Relaxed structures: Ir(001) on SrMoO4(112) (scheelite structure)

The metal film is strained to fit the substrate, and the learned potential PET-MAD placed it. DFT then relaxed the substrate's upper half and the film's two nearest planes, with the rest of the film rigid.

The substrate's slab alone (12 Mo, 48 O and 12 Sr atoms), relaxed in r2SCAN+rVV10:
72
Lattice="-7.6151 0 0 0 -14.1226 0 0 0 27.9785" pbc="T T F"
O -1.672 -7.832 5.5
O -1.672 -0.771 5.5
O -1.371 -11.681 6.338
O -1.371 -4.62 6.338
O -7.15 -9.515 6.569
O -7.15 -2.454 6.569
O -6.095 -12.143 6.823
O -6.095 -5.081 6.823
Sr -3.707 -11.255 7.239
Mo -7.544 -11.119 7.159
Mo -1.956 -7.629 7.163
Sr -3.707 -4.194 7.239
Mo -7.544 -4.057 7.159
Mo -1.956 -0.568 7.163
O -3.451 -13.682 7.301
Sr -5.834 -7.542 7.258
O -3.451 -6.621 7.301
Sr -5.834 -0.481 7.258
O -2.409 -9.223 7.852
O -2.409 -2.161 7.852
O -0.489 -14.033 7.988
O -0.489 -6.972 7.988
O -5.301 -9.722 8.649
O -5.301 -2.66 8.649
O -0.297 -11.099 8.913
O -0.297 -4.037 8.913
O -5.249 -13.84 9.538
O -5.249 -6.779 9.538
O -3.442 -11.624 9.691
O -3.442 -4.562 9.691
O -2.374 -7.18 10.152
O -2.374 -0.118 10.152
Mo -3.808 -13.22 10.372
Sr 0 -13.22 10.372
Mo -5.711 -9.69 10.372
Sr -1.904 -9.69 10.372
Mo -3.808 -6.159 10.372
Sr 0 -6.159 10.372
Mo -5.711 -2.628 10.372
Sr -1.904 -2.629 10.372
O -7.131 -8.662 10.598
O -7.131 -1.6 10.598
O -6.075 -11.283 11.068
O -6.075 -4.222 11.068
O -4.268 -9.071 11.204
O -4.268 -2.009 11.204
O -1.607 -11.81 11.831
O -1.607 -4.749 11.831
O -4.216 -13.189 12.095
O -4.216 -6.128 12.095
O -1.408 -8.876 12.756
O -1.408 -1.814 12.756
O -7.106 -13.687 12.895
O -7.106 -6.625 12.895
Sr -5.809 -11.653 13.512
O -6.063 -9.224 13.454
Sr -3.68 -8.307 13.484
Sr -5.809 -4.592 13.512
O -6.063 -2.163 13.454
Sr -3.68 -1.246 13.484
Mo -1.973 -11.791 13.586
Mo -7.559 -8.218 13.585
Mo -1.973 -4.73 13.586
Mo -7.559 -1.157 13.585
O -3.421 -10.767 13.923
O -3.421 -3.705 13.923
O -2.367 -13.395 14.176
O -2.367 -6.333 14.176
O -0.532 -11.229 14.406
O -0.532 -4.168 14.406
O -0.235 -8.015 15.246
O -0.235 -0.954 15.246

The strained film alone (60 Ir atoms), relaxed in r2SCAN+rVV10:
60
Lattice="-7.6151 0 0 0 -14.1226 0 0 0 27.9785" pbc="T T F"
Ir -6.827 -12.367 17.334
Ir -4.288 -12.367 17.334
Ir -1.75 -12.367 17.334
Ir -6.827 -9.543 17.334
Ir -4.288 -9.543 17.334
Ir -1.75 -9.543 17.334
Ir -6.827 -6.718 17.334
Ir -4.288 -6.718 17.334
Ir -1.75 -6.718 17.334
Ir -6.827 -3.894 17.334
Ir -4.288 -3.894 17.334
Ir -1.75 -3.894 17.334
Ir -6.827 -1.069 17.334
Ir -4.288 -1.069 17.334
Ir -1.75 -1.069 17.334
Ir -5.557 -13.78 19.184
Ir -3.018 -13.78 19.184
Ir -0.48 -13.78 19.184
Ir -5.557 -10.955 19.184
Ir -3.018 -10.955 19.184
Ir -0.48 -10.955 19.184
Ir -5.557 -8.131 19.184
Ir -3.018 -8.131 19.184
Ir -0.48 -8.131 19.184
Ir -5.557 -5.306 19.184
Ir -3.018 -5.306 19.184
Ir -0.48 -5.306 19.184
Ir -5.557 -2.482 19.184
Ir -3.018 -2.482 19.184
Ir -0.48 -2.482 19.184
Ir -6.826 -12.367 21.136
Ir -4.287 -12.367 21.136
Ir -1.749 -12.367 21.136
Ir -6.826 -9.542 21.136
Ir -4.287 -9.542 21.136
Ir -1.749 -9.542 21.136
Ir -6.826 -6.718 21.136
Ir -4.287 -6.718 21.136
Ir -1.749 -6.718 21.136
Ir -6.826 -3.893 21.136
Ir -4.287 -3.893 21.136
Ir -1.749 -3.893 21.136
Ir -6.826 -1.069 21.136
Ir -4.287 -1.069 21.136
Ir -1.749 -1.069 21.136
Ir -5.556 -13.779 23.053
Ir -3.018 -13.779 23.053
Ir -0.48 -13.779 23.053
Ir -5.556 -10.954 23.053
Ir -3.018 -10.954 23.053
Ir -0.48 -10.954 23.053
Ir -5.556 -8.13 23.053
Ir -3.018 -8.13 23.053
Ir -0.48 -8.13 23.053
Ir -5.556 -5.305 23.053
Ir -3.018 -5.305 23.053
Ir -0.48 -5.305 23.053
Ir -5.556 -2.481 23.053
Ir -3.018 -2.481 23.053
Ir -0.48 -2.481 23.053
